Relaxed point defects in ZrPdAu (Pnma)

Each is one defect in a periodic cell, named by the atoms that it adds and removes. Nearby atoms may have rearranged, and its site needn't be the most stable one. Unless it was free, the lattice is the bulk crystal's, which may come from another functional.

One interstitial O atom (Au8OPd8Zr8), relaxed in r2SCAN with the lattice free:
25
Lattice="0 7.142 0 7.0598 -17.8551 -0.0268 0.0332 17.8551 -8.736" pbc="T T T"
Au 6.171 2.745 -8.081
Au 6.171 6.171 -8.081
Pd 2.687 9.798 -8.006
Pd 2.687 13.403 -8.006
Zr 4.345 4.458 -6.656
Zr 4.487 8.029 -6.608
Zr 0.973 15.171 -6.577
Zr 0.871 11.6 -6.536
O 6.214 0.887 -5.541
Pd 6.202 -4.1 -5.145
Pd 6.202 -1.267 -5.145
Au 2.644 6.246 -5.14
Au 2.644 9.813 -5.14
Au 4.352 -2.684 -3.599
Au 4.268 0.887 -3.583
Pd 0.981 8.029 -3.513
Pd 1.042 11.6 -3.536
Zr 6.187 -8.059 -2.239
Zr 6.187 -4.451 -2.239
Zr 2.65 -0.907 -2.13
Zr 2.65 2.681 -2.13
Pd 4.381 -6.255 -0.792
Pd 4.443 -2.684 -0.774
Au 0.894 0.887 -0.701
Au 0.897 4.458 -0.734
